Relaxed structures from a DFT study of these cases:
- triethylaluminium adsorbed on a full inhibitor layer of (dimethylamino)trimethylsilane (bound by SiMe3(NMe2) + H* → SiC3H9* + C2H7N; 2.8 per nm²) on amorphous SiO2 with 4.1 OH per nm²
- the reaction O-H* + AlEt3 → O-AlEt2* + C2H6 (AlEt3 = triethylaluminium) at a full inhibitor layer of (dimethylamino)trimethylsilane (bound by SiMe3(NMe2) + H* → SiC3H9* + C2H7N; 2.8 per nm²) on amorphous SiO2 with 4.1 OH per nm²
- the reaction O-[C3H9Si]* + AlEt3 → O-AlEt2* + [C3H9Si]Et (AlEt3 = triethylaluminium) at a full inhibitor layer of (dimethylamino)trimethylsilane (bound by SiMe3(NMe2) + H* → SiC3H9* + C2H7N; 2.8 per nm²) on amorphous SiO2 with 4.1 OH per nm²
- triethylaluminium adsorbed on a full inhibitor layer of (dimethylamino)trimethylsilane (bound by SiMe3(NMe2) + H* → SiC3H9* + C2H7N; 2.8 per nm²), less one molecule per cell, on amorphous SiO2 with 4.1 OH per nm²
- the reaction O-H* + AlEt3 → O-AlEt2* + C2H6 (AlEt3 = triethylaluminium) at a full inhibitor layer of (dimethylamino)trimethylsilane (bound by SiMe3(NMe2) + H* → SiC3H9* + C2H7N; 2.8 per nm²), less one molecule per cell, on amorphous SiO2 with 4.1 OH per nm²
- the reaction O-[C3H9Si]* + AlEt3 → O-AlEt2* + [C3H9Si]Et (AlEt3 = triethylaluminium) at a full inhibitor layer of (dimethylamino)trimethylsilane (bound by SiMe3(NMe2) + H* → SiC3H9* + C2H7N; 2.8 per nm²), less one molecule per cell, on amorphous SiO2 with 4.1 OH per nm²

They can include metastable forms and reference structures, such as a clean host or a free molecule. Learned potentials proposed many of the starting structures, and made any amorphous part.

A slab (AlC15H51O60Si32), relaxed in r2SCAN+rVV10 with the first 34 atoms held:
159
Lattice="12.0481 0 0 -0.1842 12.0409 0 0 0 30" pbc="T T F"
H 6.495 8.504 6
H 1.397 2.37 6.221
H 5.891 4.253 6.189
H 11.44 11.547 6.235
O 0.269 11.591 6.618
O 0.771 2.226 6.933
O 8.161 3.645 7.092
H 10.633 4.226 7.212
Si 6.606 3.958 7.436
Si 6.571 8.685 7.449
Si 0.771 0.764 7.654
O 7.192 10.182 7.744
H 2.94 4.14 7.884
Si 9.444 3.98 8.027
O 5.941 2.668 8.148
O 7.549 7.546 8.092
O 5.076 8.57 8.086
O 2.237 0.405 8.21
O 6.488 5.182 8.481
O 9.145 0.083 8.704
O 11.695 0.874 8.784
O 9.067 5.368 8.81
O 3.884 10.753 8.875
O 9.703 2.679 8.951
Si 7.654 6.183 8.968
Si 7.948 10.878 9.001
Si 3.326 0.06 9.346
Si 10.2 1.178 9.301
Si 4.285 9.267 9.312
O 8.806 9.659 9.647
O 2.968 8.441 9.835
O 6.863 11.426 10.101
O 5.329 9.28 10.562
O 2.308 11.819 10.685
Si 3.007 4.302 9.33
O 3.016 5.898 9.464
O 4.47 1.164 9.662
Si 5.356 2.519 9.657
O 4.371 3.745 9.988
O 1.793 3.61 10.153
O 7.289 6.457 10.513
Si 2.851 7.023 10.579
O 6.546 2.652 10.754
O 10.342 1.101 10.907
Si 9.21 9.487 11.214
O 1.41 6.779 11.293
O 10.688 10.025 11.511
O 11.743 3.271 11.574
O 4.136 7.039 11.586
Si 1.311 3.318 11.675
O 9.012 7.966 11.704
Si 7.114 11.486 11.72
O 9.051 3.187 11.762
Si 10.456 2.364 11.931
Si 7.676 7.079 11.937
Si 4.978 8.402 11.918
O 7.906 0.89 12.05
Si 7.602 2.471 11.966
Si 2.002 0.297 12.129
O 8.198 10.373 12.095
O 1.985 1.929 12.207
O 0.314 11.845 12.37
O 6.415 7.955 12.53
O 1.728 4.573 12.652
Si 1.198 6.114 12.765
Si 11.394 10.648 12.828
O 5.919 11.245 12.789
O 4.011 9.256 12.883
O 7.995 5.94 13.028
O 2.756 11.614 13.236
O 10.702 1.856 13.433
O 7.056 2.882 13.435
O 11.746 6.082 13.403
O 0.224 9.399 13.379
O 1.952 7.21 13.713
O 10.34 11.306 13.887
Si 3.376 10.295 13.952
Si 1.164 8.503 14.351
Si 5.934 11.349 14.438
Si 10.196 0.757 14.512
Si 8.353 6.138 14.602
O 9.694 7.059 14.688
O 6.076 0.873 14.831
O 8.639 1.133 14.775
Si 7.256 1.968 14.78
H 4.24 3.261 14.816
H 6.594 7.468 14.837
H 5.003 4.858 14.865
Si 11.226 6.622 14.86
O 2.3 9.507 14.877
H 1.88 0.95 14.996
O 4.525 10.76 14.959
O 7.12 10.538 15.147
O 8.802 4.777 15.349
O 7.102 6.835 15.356
O 0.124 7.822 15.396
H 1.329 2.543 15.529
C 4.532 4.083 15.475
H 8.147 4.149 15.734
O 10.918 0.918 15.92
C 1.618 1.546 15.873
H 3.616 4.498 15.905
H 10.502 4.895 15.991
O 11.323 5.442 16.019
O 7.084 2.94 16.064
H 0.085 10.398 16.142
H 9.792 9.665 16.191
H 2.526 1.649 16.47
H 8.894 8.25 16.748
Si 0.247 0.728 16.829
Si 5.666 3.503 16.83
Si 7.46 10.268 16.778
C 9.043 9.316 16.905
H 5.854 8.385 17.023
C 0.373 10.95 17.038
H 4.707 1.234 17.203
H 1.427 10.738 17.227
H 8.759 0.382 17.348
H 6.621 5.713 17.44
H 7.006 0.523 17.516
H 1.827 8.029 17.513
C 6.039 9.332 17.533
H 5.113 9.91 17.522
H 1.595 3.637 17.587
H 2.287 5.24 17.647
C 7.67 11.895 17.658
C 4.898 2.122 17.809
H 9.455 9.449 17.909
H 11.843 10.533 17.865
H 9.844 3.81 17.985
C 6.208 4.855 17.971
Al 11.84 5.527 17.991
H 11.395 8.085 17.969
C 1.537 4.59 18.12
H 3.94 2.474 18.205
H 9.345 5.448 18.306
H 11.733 2.552 18.419
C 11.971 1.491 18.484
C -0.003 7.417 18.544
C 1.433 7.959 18.532
C 10.118 4.706 18.563
H 5.348 5.205 18.55
H 6.273 9.096 18.575
H 5.518 1.836 18.66
H 6.959 4.49 18.675
H 7.75 11.697 18.731
H 11.134 0.982 18.971
H 1.52 8.956 18.974
H 0.798 1.383 19.13
H 2.115 7.307 19.084
C 1.921 4.383 19.596
H 11.654 7.471 19.572
H 2.94 4.002 19.733
H 1.249 3.675 20.087
C 10.011 4.39 20.061
H 1.859 5.316 20.165
H 10.695 3.588 20.35
H 9.006 4.076 20.364
H 10.268 5.26 20.672

A slab (AlC15H51O60Si32), relaxed in r2SCAN+rVV10 with the first 34 atoms held:
159
Lattice="12.0481 0 0 -0.1842 12.0409 0 0 0 30" pbc="T T F"
H 6.495 8.504 6
H 1.397 2.37 6.221
H 5.891 4.253 6.189
H 11.44 11.547 6.235
O 0.269 11.591 6.618
O 0.771 2.226 6.933
O 8.161 3.645 7.092
H 10.633 4.226 7.212
Si 6.606 3.958 7.436
Si 6.571 8.685 7.449
Si 0.771 0.764 7.654
O 7.192 10.182 7.744
H 2.94 4.14 7.884
Si 9.444 3.98 8.027
O 5.941 2.668 8.148
O 7.549 7.546 8.092
O 5.076 8.57 8.086
O 2.237 0.405 8.21
O 6.488 5.182 8.481
O 9.145 0.083 8.704
O 11.695 0.874 8.784
O 9.067 5.368 8.81
O 3.884 10.753 8.875
O 9.703 2.679 8.951
Si 7.654 6.183 8.968
Si 7.948 10.878 9.001
Si 3.326 0.06 9.346
Si 10.2 1.178 9.301
Si 4.285 9.267 9.312
O 8.806 9.659 9.647
O 2.968 8.441 9.835
O 6.863 11.426 10.101
O 5.329 9.28 10.562
O 2.308 11.819 10.685
Si 3.008 4.306 9.333
O 2.999 5.9 9.485
O 4.47 1.166 9.664
Si 5.359 2.52 9.66
O 4.377 3.75 9.987
O 1.799 3.608 10.158
O 7.287 6.453 10.515
Si 2.839 7.03 10.598
O 6.547 2.647 10.764
O 10.35 1.097 10.906
Si 9.219 9.48 11.207
O 1.405 6.784 11.33
O 10.707 10.007 11.472
O 11.749 3.276 11.575
O 4.13 7.048 11.598
O 9.066 3.183 11.748
Si 1.316 3.325 11.681
O 9.016 7.96 11.698
Si 7.125 11.482 11.718
Si 10.469 2.36 11.929
Si 7.674 7.083 11.937
Si 4.977 8.411 11.921
Si 7.62 2.468 11.963
Si 2.008 0.306 12.13
O 7.919 0.885 12.055
O 8.212 10.37 12.089
O 1.989 1.937 12.216
O 0.321 11.846 12.356
O 6.417 7.968 12.526
O 1.731 4.574 12.666
Si 1.205 6.114 12.809
Si 11.41 10.633 12.789
O 5.931 11.239 12.788
O 4.013 9.278 12.878
O 7.988 5.956 13.043
O 0.257 9.391 13.328
O 2.764 11.648 13.25
O 10.721 1.845 13.429
O 7.111 2.881 13.444
O 11.77 6.06 13.496
O 1.966 7.215 13.744
O 10.323 11.275 13.82
Si 3.386 10.32 13.949
Si 1.179 8.526 14.343
Si 5.953 11.35 14.436
Si 10.242 0.716 14.491
H 4.383 3.388 14.606
Si 8.346 6.211 14.609
H 5.263 4.92 14.667
O 9.693 7.128 14.663
O 6.126 0.876 14.82
O 8.701 1.127 14.814
Si 7.315 1.962 14.785
H 6.625 7.604 14.838
Si 11.215 6.687 14.907
O 2.306 9.536 14.867
O 4.537 10.781 14.959
O 7.129 10.528 15.146
C 4.694 4.204 15.265
O 7.108 6.944 15.347
O 8.785 4.876 15.405
O 0.118 7.902 15.399
H 3.793 4.706 15.625
H 8.141 4.205 15.729
O 11.053 0.763 15.849
H 1.644 2.374 15.839
O 7.13 2.944 16.061
H 10.428 5.098 16.224
O 11.253 5.629 16.181
H 9.889 10.069 16.197
H 1.757 11.562 16.186
H 1.973 5.51 16.27
H 0.333 3.322 16.549
H 9.185 8.51 16.623
C 1.019 2.493 16.73
Si 5.679 3.572 16.709
Si 7.502 10.318 16.78
H 3.851 6.991 16.862
C 9.19 9.57 16.872
H 4.486 1.398 16.968
H 0.575 10.561 17.042
Si 0.102 0.916 17.079
H 2.401 7.966 17.086
H 6.15 8.253 17.142
C 1.095 11.523 17.051
H 8.487 0.584 17.32
C 2.041 5.814 17.326
H 6.73 5.711 17.42
C 2.918 7.067 17.435
H 5.199 9.71 17.458
H 6.74 0.442 17.552
C 4.76 2.235 17.614
H 1.668 2.785 17.555
C 6.189 9.257 17.563
H 9.816 3.693 17.68
C 7.507 11.961 17.657
H 2.551 4.971 17.812
C 6.191 4.894 17.9
H 11.754 8.513 17.894
H 9.582 9.665 17.887
H 1.727 11.54 17.944
H 3.838 2.667 18.01
Al 0.164 5.948 17.972
H 5.301 5.321 18.369
H 5.33 1.853 18.463
H 9.316 5.166 18.508
H 3.2 7.263 18.473
C 9.887 4.238 18.631
C 11.609 7.714 18.627
H 6.394 9.156 18.633
C 11.2 0.876 18.674
H 10.405 1.62 18.717
H 6.821 4.478 18.691
H 7.661 11.779 18.725
H 10.527 7.683 18.816
H 10.563 11.929 18.798
C 11.344 4.509 19.029
H 11.898 3.567 19.06
H 9.341 3.632 19.363
H 11.863 1.043 19.527
H 1.356 8.21 19.776
C 0.28 8.09 19.933
H 11.352 4.879 20.064
H -0.084 9.029 20.364
H 0.156 7.322 20.703

A slab (C9H36O60Si32), relaxed in r2SCAN+rVV10 with the first 34 atoms held:
137
Lattice="12.0481 0 0 -0.1842 12.0409 0 0 0 27.5" pbc="T T F"
H 6.495 8.504 6
H 1.397 2.37 6.221
H 5.891 4.253 6.189
H 11.44 11.547 6.235
O 0.269 11.591 6.618
O 0.771 2.226 6.933
O 8.161 3.645 7.092
H 10.633 4.226 7.212
Si 6.606 3.958 7.436
Si 6.571 8.685 7.449
Si 0.771 0.764 7.654
O 7.192 10.182 7.743
H 2.94 4.14 7.884
Si 9.444 3.98 8.027
O 5.941 2.668 8.148
O 7.549 7.546 8.092
O 5.076 8.57 8.086
O 2.237 0.405 8.21
O 6.488 5.182 8.481
O 9.145 0.083 8.704
O 11.695 0.874 8.784
O 9.067 5.368 8.81
O 3.884 10.753 8.875
O 9.703 2.679 8.951
Si 7.654 6.183 8.968
Si 7.948 10.878 9
Si 3.326 0.06 9.347
Si 10.2 1.178 9.301
Si 4.285 9.267 9.312
O 8.806 9.659 9.647
O 2.968 8.441 9.835
O 6.863 11.426 10.101
O 5.329 9.28 10.562
O 2.308 11.819 10.685
Si 3.013 4.302 9.327
O 3.04 5.898 9.453
O 4.472 1.161 9.661
Si 5.356 2.515 9.656
O 4.373 3.74 9.99
O 1.796 3.615 10.149
O 7.289 6.453 10.516
Si 2.86 7.019 10.569
O 6.542 2.639 10.758
O 10.337 1.099 10.907
Si 9.212 9.479 11.211
O 1.414 6.775 11.26
O 10.693 10.013 11.501
O 11.738 3.275 11.555
O 4.139 7.038 11.584
O 9.041 3.186 11.745
Si 1.306 3.326 11.669
O 9.007 7.962 11.704
Si 7.114 11.476 11.719
Si 10.451 2.374 11.916
Si 7.671 7.079 11.943
Si 4.971 8.406 11.919
Si 7.6 2.463 11.965
Si 1.994 0.294 12.13
O 7.899 0.88 12.071
O 8.204 10.369 12.091
O 1.97 1.929 12.202
O 0.31 11.831 12.372
O 6.41 7.963 12.531
O 1.716 4.583 12.642
Si 1.184 6.13 12.737
Si 11.38 10.639 12.827
O 5.916 11.215 12.782
O 3.99 9.258 12.877
O 7.985 5.951 13.046
O 11.727 6.135 13.334
O 2.741 11.623 13.256
O 10.691 1.877 13.424
O 7.07 2.877 13.44
O 0.184 9.395 13.416
O 1.946 7.222 13.686
O 10.299 11.315 13.847
Si 3.353 10.287 13.956
Si 1.134 8.482 14.363
Si 5.928 11.324 14.427
Si 10.21 0.761 14.493
Si 8.352 6.159 14.621
H 4.243 3.514 14.674
O 9.713 7.037 14.717
O 6.085 0.852 14.804
O 8.664 1.15 14.827
Si 7.26 1.951 14.776
H 5.199 4.998 14.781
H 6.631 7.548 14.822
H 1.883 1.805 14.939
Si 11.243 6.541 14.86
O 2.269 9.505 14.883
O 4.52 10.739 14.956
O 7.122 10.533 15.147
H 0.811 3.195 15.191
C 4.609 4.283 15.359
O 8.725 4.789 15.386
O 7.116 6.909 15.357
O 0.133 7.761 15.415
C 1.372 2.405 15.695
H 8.047 4.161 15.712
H 3.737 4.814 15.749
O 11.024 0.86 15.856
H 10.57 4.778 15.925
O 11.39 5.295 15.876
O 7.029 2.916 16.059
H 2.141 2.891 16.299
H 9.962 10.199 16.346
H 9.259 8.584 16.377
H 1.331 11.283 16.557
Si 5.613 3.553 16.744
Si 0.262 1.37 16.766
C 9.222 9.567 16.842
Si 7.531 10.315 16.766
H 4.408 1.387 16.94
H 6.162 8.262 17.107
H 8.566 0.55 17.349
C 0.957 11.892 17.383
H 6.81 0.467 17.53
H 6.731 5.642 17.469
H 5.243 9.725 17.492
C 4.682 2.199 17.617
C 6.226 9.251 17.56
C 7.554 11.952 17.661
H 11.124 3.267 17.834
H 9.524 9.46 17.888
H 1.998 0.121 18.006
H 3.76 2.611 18.037
C 6.198 4.826 17.959
H 0.292 11.266 17.983
C 11.614 2.355 18.183
H 5.258 1.782 18.445
H 5.346 5.262 18.487
H 6.456 9.115 18.621
H 10.883 1.768 18.743
H 6.858 4.378 18.704
H 7.667 11.758 18.732
H 0.355 2.655 18.878

A slab (C9H36O60Si32), relaxed in r2SCAN+rVV10 with the first 34 atoms held:
137
Lattice="12.0481 0 0 -0.1842 12.0409 0 0 0 27.5" pbc="T T F"
H 6.495 8.504 6
H 1.397 2.37 6.221
H 5.891 4.253 6.189
H 11.44 11.547 6.235
O 0.269 11.591 6.618
O 0.771 2.226 6.933
O 8.161 3.645 7.092
H 10.633 4.226 7.212
Si 6.606 3.958 7.436
Si 6.571 8.685 7.449
Si 0.771 0.764 7.654
O 7.192 10.182 7.743
H 2.94 4.14 7.884
Si 9.444 3.98 8.027
O 5.941 2.668 8.148
O 7.549 7.546 8.092
O 5.076 8.57 8.086
O 2.237 0.405 8.21
O 6.488 5.182 8.481
O 9.145 0.083 8.704
O 11.695 0.874 8.784
O 9.067 5.368 8.81
O 3.884 10.753 8.875
O 9.703 2.679 8.951
Si 7.654 6.183 8.968
Si 7.948 10.878 9
Si 3.326 0.06 9.347
Si 10.2 1.178 9.301
Si 4.285 9.267 9.312
O 8.806 9.659 9.647
O 2.968 8.441 9.835
O 6.863 11.426 10.101
O 5.329 9.28 10.562
O 2.308 11.819 10.685
Si 3.014 4.302 9.327
O 3.042 5.898 9.452
O 4.471 1.16 9.661
Si 5.356 2.515 9.656
O 4.374 3.74 9.991
O 1.796 3.616 10.149
O 7.289 6.453 10.515
Si 2.86 7.019 10.568
O 6.542 2.637 10.758
O 10.337 1.099 10.907
Si 9.212 9.479 11.212
O 1.414 6.774 11.258
O 10.692 10.014 11.502
O 11.739 3.276 11.556
O 4.138 7.038 11.584
O 9.042 3.187 11.745
Si 1.307 3.326 11.669
O 9.007 7.961 11.704
Si 7.114 11.476 11.719
Si 10.451 2.374 11.916
Si 7.671 7.078 11.943
Si 4.971 8.406 11.919
Si 7.601 2.463 11.965
Si 1.994 0.294 12.13
O 7.9 0.88 12.072
O 8.202 10.367 12.092
O 1.971 1.929 12.201
O 0.309 11.832 12.373
O 6.41 7.962 12.531
O 1.718 4.582 12.642
Si 1.185 6.129 12.736
Si 11.378 10.64 12.828
O 5.915 11.216 12.781
O 3.992 9.257 12.878
O 7.986 5.951 13.046
O 11.728 6.133 13.333
O 2.741 11.623 13.256
O 10.689 1.878 13.424
O 7.07 2.877 13.439
O 0.182 9.396 13.418
O 1.945 7.224 13.684
O 10.298 11.317 13.848
Si 3.352 10.287 13.955
Si 1.133 8.482 14.363
Si 5.927 11.325 14.427
Si 10.209 0.763 14.493
Si 8.352 6.159 14.62
H 4.251 3.534 14.667
O 9.714 7.035 14.717
O 6.084 0.853 14.805
O 8.664 1.152 14.829
Si 7.258 1.953 14.776
H 5.198 5.022 14.795
H 6.631 7.548 14.816
H 1.898 1.799 14.938
Si 11.244 6.539 14.859
O 2.27 9.504 14.883
O 4.519 10.74 14.956
O 7.122 10.535 15.146
H 0.808 3.18 15.16
C 4.611 4.297 15.362
O 8.723 4.79 15.387
O 7.116 6.913 15.353
O 0.135 7.758 15.415
C 1.374 2.405 15.681
H 8.046 4.161 15.712
H 3.734 4.819 15.755
O 11.024 0.863 15.857
H 10.569 4.777 15.925
O 11.39 5.292 15.874
O 7.027 2.918 16.058
H 2.133 2.91 16.282
H 9.287 8.628 16.317
H 9.972 10.251 16.388
H 1.338 11.29 16.555
Si 5.612 3.557 16.743
Si 0.266 1.375 16.76
C 9.231 9.584 16.834
Si 7.534 10.318 16.764
H 4.403 1.393 16.93
H 6.188 8.251 17.11
H 8.547 0.56 17.35
C 0.961 11.899 17.381
H 6.791 0.458 17.535
H 6.739 5.638 17.475
H 5.252 9.705 17.486
C 4.675 2.203 17.609
C 6.239 9.243 17.559
C 7.543 11.953 17.662
H 11.145 3.283 17.824
H 9.515 9.424 17.878
H 2 0.129 18.006
H 3.751 2.618 18.023
C 6.202 4.823 17.963
H 0.295 11.271 17.977
C 11.627 2.368 18.175
H 5.243 1.786 18.442
H 5.352 5.262 18.493
H 6.468 9.115 18.621
H 10.891 1.789 18.738
H 6.86 4.369 18.707
H 7.66 11.757 18.732
H 0.371 2.663 18.868

A slab (AlC15H51O60Si32), relaxed in r2SCAN+rVV10 with the first 34 atoms held:
159
Lattice="12.0481 0 0 -0.1842 12.0409 0 0 0 30" pbc="T T F"
H 6.495 8.504 6
H 1.397 2.37 6.221
H 5.891 4.253 6.189
H 11.44 11.547 6.235
O 0.269 11.591 6.618
O 0.771 2.226 6.933
O 8.161 3.645 7.092
H 10.633 4.226 7.212
Si 6.606 3.958 7.436
Si 6.571 8.685 7.449
Si 0.771 0.764 7.654
O 7.192 10.182 7.744
H 2.94 4.14 7.884
Si 9.444 3.98 8.027
O 5.941 2.668 8.148
O 7.549 7.546 8.092
O 5.076 8.57 8.086
O 2.237 0.405 8.21
O 6.488 5.182 8.481
O 9.145 0.083 8.704
O 11.695 0.874 8.784
O 9.067 5.368 8.81
O 3.884 10.753 8.875
O 9.703 2.679 8.951
Si 7.654 6.183 8.968
Si 7.948 10.878 9.001
Si 3.326 0.06 9.346
Si 10.2 1.178 9.301
Si 4.285 9.267 9.312
O 8.806 9.659 9.647
O 2.968 8.441 9.835
O 6.863 11.426 10.101
O 5.329 9.28 10.562
O 2.308 11.819 10.685
Si 3.017 4.312 9.325
O 3.038 5.906 9.464
O 4.47 1.162 9.66
Si 5.352 2.516 9.651
O 4.376 3.744 9.99
O 1.796 3.624 10.134
O 7.304 6.426 10.527
Si 2.843 7.024 10.583
O 6.553 2.633 10.736
O 10.347 1.106 10.907
Si 9.203 9.491 11.222
O 1.397 6.766 11.277
O 11.751 3.285 11.541
O 4.124 7.049 11.598
O 10.668 10.045 11.554
O 9.057 3.204 11.707
Si 1.318 3.333 11.656
O 9.01 7.965 11.697
Si 7.11 11.494 11.72
Si 10.463 2.39 11.905
Si 7.622 2.474 11.93
Si 7.676 7.08 11.942
Si 4.972 8.41 11.92
Si 1.992 0.297 12.124
O 7.921 0.892 12.064
O 8.174 10.363 12.099
O 1.985 1.932 12.167
O 0.302 11.855 12.381
O 6.419 7.972 12.508
O 1.738 4.579 12.637
Si 1.183 6.118 12.765
O 5.904 11.277 12.782
O 4.032 9.273 12.901
Si 11.367 10.678 12.873
O 7.989 5.997 13.103
O 2.737 11.613 13.236
O 10.685 1.925 13.424
O 7.089 2.923 13.391
O 11.755 6.063 13.432
O 0.171 9.435 13.469
O 1.942 7.241 13.678
O 10.312 11.39 13.903
Si 3.361 10.3 13.96
H 1.353 1.588 14.431
H 4.235 3.355 14.436
Si 1.137 8.492 14.379
Si 5.91 11.398 14.427
Si 10.214 0.848 14.536
H 4.997 4.949 14.506
Si 8.326 6.398 14.644
O 9.753 7.136 14.712
H 6.785 8.011 14.744
O 6.083 0.929 14.796
Si 7.25 2.035 14.751
O 8.665 1.256 14.861
Si 11.252 6.523 14.943
O 2.3 9.494 14.88
O 4.504 10.814 14.961
C 4.464 4.196 15.095
O 7.097 10.603 15.151
O 7.133 7.284 15.272
H 3.513 4.633 15.409
O 0.161 7.766 15.443
C 1.655 1.758 15.462
H 2.684 1.413 15.571
H 1.637 2.841 15.616
O 8.507 5.078 15.617
H 7.829 4.341 15.711
O 11.017 1.011 15.907
O 6.946 3.086 15.955
O 11.201 5.343 16
H 9.499 9.075 16.131
H 0.321 10.538 16.191
H 9.927 10.745 16.499
Si 0.465 0.943 16.637
Si 5.459 3.665 16.572
H 2.848 6.352 16.733
C 9.293 9.911 16.799
Si 7.524 10.448 16.781
H 4.509 1.4 16.984
C 0.64 11.195 17
Al 9.818 5.081 17.085
H 6.355 5.916 17.153
H 6.296 8.3 17.176
H 1.706 11.024 17.17
H 8.318 0.77 17.355
H 1.24 6.066 17.393
C 4.619 2.327 17.548
H 6.583 0.485 17.579
H 10.052 2.535 17.577
H 8.867 7.435 17.602
C 6.318 9.298 17.609
H 5.309 9.718 17.56
C 7.574 0.038 17.671
C 5.922 5.07 17.688
C 2.265 6.331 17.657
H 1.925 8.47 17.738
H 3.618 2.673 17.822
H 9.594 9.621 17.808
H 8.46 3.132 17.893
H 0.102 10.878 17.897
C 9.521 3.38 18.019
H 0.348 2.953 18.085
H 11.336 7.694 18.07
C 0.478 1.88 18.237
H 5.033 5.436 18.207
C 9.405 6.67 18.172
H 2.663 5.527 18.283
H 6.637 4.744 18.448
C 2.331 7.675 18.368
H 5.161 2.111 18.471
H 3.359 7.944 18.619
H 1.453 1.722 18.709
H 6.583 9.197 18.666
H 7.554 11.89 18.737
C 10.65 7.293 18.821
H 11.764 1.539 18.939
H 8.7 6.365 18.957
H 1.751 7.665 19.293
H 11.216 6.554 19.4
C 9.808 3.473 19.527
H 10.412 8.111 19.511
H 10.847 3.736 19.739
H 9.605 2.532 20.05
H 9.191 4.241 20.001

A slab (AlC13H45O60Si32), relaxed in r2SCAN+rVV10 with the first 34 atoms held:
151
Lattice="12.0481 0 0 -0.1842 12.0409 0 0 0 30" pbc="T T F"
H 6.495 8.504 6
H 1.397 2.37 6.221
H 5.891 4.253 6.189
H 11.44 11.547 6.235
O 0.269 11.591 6.618
O 0.771 2.226 6.933
O 8.161 3.645 7.092
H 10.633 4.226 7.212
Si 6.606 3.958 7.436
Si 6.571 8.685 7.449
Si 0.771 0.764 7.654
O 7.192 10.182 7.744
H 2.94 4.14 7.884
Si 9.444 3.98 8.027
O 5.941 2.668 8.148
O 7.549 7.546 8.092
O 5.076 8.57 8.086
O 2.237 0.405 8.21
O 6.488 5.182 8.481
O 9.145 0.083 8.704
O 11.695 0.874 8.784
O 9.067 5.368 8.81
O 3.884 10.753 8.875
O 9.703 2.679 8.951
Si 7.654 6.183 8.968
Si 7.948 10.878 9.001
Si 3.326 0.06 9.346
Si 10.2 1.178 9.301
Si 4.285 9.267 9.312
O 8.806 9.659 9.647
O 2.968 8.441 9.835
O 6.863 11.426 10.101
O 5.329 9.28 10.562
O 2.308 11.819 10.685
Si 3.017 4.311 9.325
O 3.039 5.906 9.463
O 4.47 1.162 9.66
Si 5.352 2.516 9.651
O 4.375 3.744 9.99
O 1.795 3.623 10.133
O 7.307 6.424 10.528
Si 2.843 7.024 10.582
O 6.552 2.633 10.735
O 10.347 1.107 10.908
Si 9.204 9.492 11.221
O 1.395 6.766 11.274
O 11.75 3.287 11.542
O 4.124 7.047 11.597
O 10.668 10.046 11.553
O 9.055 3.204 11.708
Si 1.317 3.334 11.655
O 9.012 7.966 11.697
Si 7.11 11.494 11.72
Si 10.462 2.391 11.905
Si 7.62 2.475 11.931
Si 7.68 7.078 11.943
Si 4.973 8.407 11.919
Si 1.992 0.297 12.124
O 7.92 0.892 12.065
O 8.174 10.362 12.099
O 1.983 1.933 12.168
O 0.304 11.852 12.388
O 6.42 7.967 12.509
O 1.74 4.58 12.635
Si 1.183 6.119 12.763
O 5.904 11.276 12.782
O 4.036 9.271 12.9
Si 11.363 10.678 12.876
O 7.999 5.998 13.105
O 2.742 11.615 13.233
O 10.683 1.926 13.423
O 7.085 2.925 13.39
O 11.759 6.061 13.436
O 0.158 9.431 13.478
O 1.943 7.247 13.669
O 10.305 11.391 13.901
Si 3.363 10.3 13.956
H 1.3 1.674 14.447
Si 1.137 8.492 14.379
Si 5.909 11.398 14.427
Si 10.209 0.849 14.534
H 4.177 3.48 14.465
H 5.027 5.027 14.559
Si 8.337 6.394 14.647
O 9.763 7.133 14.722
H 6.774 7.985 14.743
O 6.082 0.929 14.796
Si 7.245 2.038 14.751
O 8.662 1.262 14.864
O 2.299 9.498 14.873
Si 11.263 6.518 14.952
O 4.502 10.816 14.961
C 4.467 4.289 15.14
O 7.095 10.602 15.151
O 7.14 7.271 15.277
O 0.176 7.757 15.45
H 2.665 1.241 15.472
C 1.679 1.706 15.467
H 3.549 4.774 15.486
O 8.52 5.071 15.616
H 1.799 2.763 15.717
H 7.837 4.341 15.711
O 11.019 1.008 15.902
O 6.936 3.09 15.953
O 11.214 5.338 16.007
H 9.506 9.099 16.126
H 0.277 10.505 16.177
H 9.917 10.768 16.517
Si 0.465 0.907 16.633
Si 5.46 3.674 16.586
C 9.29 9.924 16.805
Si 7.517 10.444 16.781
H 4.466 1.417 16.922
C 0.607 11.152 16.989
Al 9.83 5.073 17.087
H 6.405 5.883 17.239
H 6.39 8.256 17.228
H 1.668 10.959 17.161
H 8.264 0.78 17.348
C 4.596 2.321 17.518
H 5.301 9.628 17.479
H 6.538 0.455 17.585
H 10.061 2.525 17.57
H 8.878 7.427 17.585
C 6.328 9.274 17.606
C 7.539 0.032 17.672
C 5.933 5.04 17.746
H 3.603 2.675 17.808
H 9.592 9.624 17.81
H 8.467 3.122 17.874
H 0.059 10.842 17.882
C 9.527 3.368 18.012
H 0.356 2.905 18.1
H 11.342 7.667 18.119
C 0.475 1.83 18.242
H 5.037 5.421 18.243
C 9.399 6.661 18.17
H 5.136 2.063 18.432
H 6.613 4.682 18.523
H 1.444 1.658 18.722
H 6.538 9.247 18.678
H 7.532 11.89 18.737
H 11.751 1.488 18.932
H 8.674 6.36 18.937
C 10.626 7.286 18.852
C 9.798 3.449 19.523
H 11.161 6.555 19.466
H 10.368 8.12 19.515
H 10.838 3.697 19.748
H 9.576 2.508 20.039
H 9.186 4.223 19.994
